Relaxed point defects in Hg4Ti6Ta4O25 (C2)

Each is one defect in a periodic cell, named by the atoms that it adds and removes. Nearby atoms may have rearranged, and its site needn't be the most stable one. Unless it was free, the lattice is the bulk crystal's, which may come from another functional.

One O vacancy (Hg16O99Ta16Ti24), relaxed in r2SCAN+U:
155
Lattice="-0.3983 9.5035 -5.5134 0 19.007 0 18.4049 2.3759 -5.7746" pbc="T T T"
O 14.283 11.578 -9.559
O 14.288 16.347 -9.555
O 14.291 21.087 -9.567
O 14.285 25.85 -9.553
Hg 17.144 22.816 -9.27
Hg 17.082 13.237 -9.178
Hg 17.112 18.066 -9.229
Hg 17.116 27.542 -9.224
O 12.976 13.903 -8.965
O 12.987 18.656 -8.962
O 12.984 28.158 -8.962
Ti 11.151 13.082 -8.9
Ti 11.171 17.795 -8.901
Ti 11.196 22.598 -8.885
O 13.009 23.411 -8.946
Ti 11.189 27.297 -8.871
O 8.094 14.511 -8.134
O 8.085 19.267 -8.136
O 8.094 24.009 -8.134
O 8.097 28.762 -8.134
Ta 13.838 10.652 -8.017
Ta 13.838 15.399 -8.028
Ta 13.844 20.159 -8.029
Ta 13.959 24.893 -7.994
O 15.546 9.837 -7.724
O 12.033 11.525 -7.694
O 15.548 14.598 -7.714
O 12.032 16.279 -7.707
O 15.563 19.339 -7.737
O 12.045 21.029 -7.699
O 15.694 24.248 -7.708
O 12.043 25.781 -7.715
O 10.621 9.151 -7.2
O 10.612 13.907 -7.2
O 10.619 18.659 -7.201
O 10.625 23.416 -7.196
Ti 8.939 8.311 -7.011
Ti 8.944 13.049 -6.991
Ti 8.947 17.817 -7.016
Ti 8.95 22.537 -7.022
O 7.178 12.124 -6.858
O 7.179 16.879 -6.863
O 7.178 21.632 -6.867
O 7.18 26.377 -6.856
O 14.457 7.356 -6.784
O 14.495 12.083 -6.779
O 14.484 16.827 -6.78
O 14.509 21.596 -6.798
Hg 16.925 10.794 -6.623
Hg 16.925 15.56 -6.612
Hg 16.932 20.298 -6.621
Hg 17.262 5.79 -6.395
O 5.77 9.758 -6.322
O 2.13 11.386 -6.302
O 5.765 14.513 -6.322
O 2.084 16.14 -6.261
O 5.767 19.275 -6.332
O 2.118 20.929 -6.298
O 5.772 24.015 -6.318
O 2.099 25.655 -6.276
O 13.166 9.767 -6.163
O 13.159 14.507 -6.178
O 13.176 19.263 -6.175
O 13.193 24.017 -6.193
Ti 11.476 6.008 -6.096
Ta 3.836 10.684 -6.041
Ti 11.472 10.76 -6.039
Ta 3.816 15.458 -6.048
Ti 11.466 15.504 -6.039
Ta 3.818 20.212 -6.045
Ti 11.474 20.234 -6.041
Ta 3.811 24.953 -6.048
O 9.718 6.795 -5.905
O 9.709 11.551 -5.893
O 9.706 16.3 -5.9
O 9.712 21.05 -5.9
O -0.398 18.974 -5.512
O 8.296 9.172 -5.387
O 8.288 13.925 -5.382
O 8.298 18.678 -5.393
O 8.301 23.426 -5.39
Ta 14.17 3.558 -5.246
Ti 6.541 8.349 -5.249
Ta 14.192 8.331 -5.241
Ti 6.525 13.142 -5.195
Ta 14.189 13.086 -5.242
Ta 14.196 17.824 -5.241
Ti 6.533 17.893 -5.249
Ti 6.546 22.618 -5.235
O 4.832 7.384 -5.112
O 4.813 12.136 -5.095
O 4.841 16.894 -5.124
O 4.848 21.633 -5.111
O 15.876 4.259 -4.985
O 12.241 7.386 -4.967
O 15.924 9.012 -5.027
O 12.241 12.145 -4.956
O 15.888 13.804 -4.991
O 12.235 16.891 -4.968
O 15.91 18.525 -5.011
O 12.237 21.638 -4.965
Hg 0.743 12.918 -4.892
Hg 1.074 8.419 -4.666
Hg 1.084 17.921 -4.663
Hg 1.083 22.686 -4.677
O 3.498 9.715 -4.489
O 3.55 14.483 -4.505
O 3.512 19.207 -4.51
O 3.522 23.956 -4.508
O 10.827 4.997 -4.429
O 10.824 9.751 -4.424
O 10.835 14.505 -4.425
O 10.829 19.251 -4.427
Ti 9.058 5.914 -4.298
Ti 9.066 10.668 -4.267
Ti 9.048 15.45 -4.277
Ti 9.071 20.176 -4.28
O 7.388 6.778 -4.091
O 7.384 11.537 -4.091
O 7.386 16.281 -4.086
O 7.392 21.035 -4.088
O 5.975 4.395 -3.585
O 2.443 7.459 -3.55
O 5.964 9.151 -3.586
O 2.312 12.368 -3.579
O 5.963 13.901 -3.572
O 2.462 16.962 -3.563
O 5.973 18.654 -3.593
O 2.46 21.724 -3.577
Ta 4.162 8.276 -3.26
Ta 4.047 13.014 -3.293
Ta 4.171 17.775 -3.269
Ta 4.168 22.53 -3.261
O 9.909 2.629 -3.151
O 9.913 7.385 -3.158
O 9.923 12.137 -3.15
O 9.913 16.884 -3.154
Ti 6.847 5.934 -2.385
Ti 6.804 10.708 -2.419
Ti 6.822 15.403 -2.397
Ti 6.848 20.213 -2.384
O 5.03 2.024 -2.322
O 5.02 6.776 -2.327
O 4.998 11.531 -2.342
O 5.025 16.278 -2.323
Hg 0.895 6.186 -2.057
Hg 0.891 15.663 -2.063
Hg 0.924 20.367 -2.111
Hg 0.862 10.934 -2.018
O 3.717 4.466 -1.733
O 3.718 9.206 -1.722
O 3.721 13.97 -1.734
O 3.724 18.705 -1.73
O 0.001 14.249 0
O 0 18.989 0
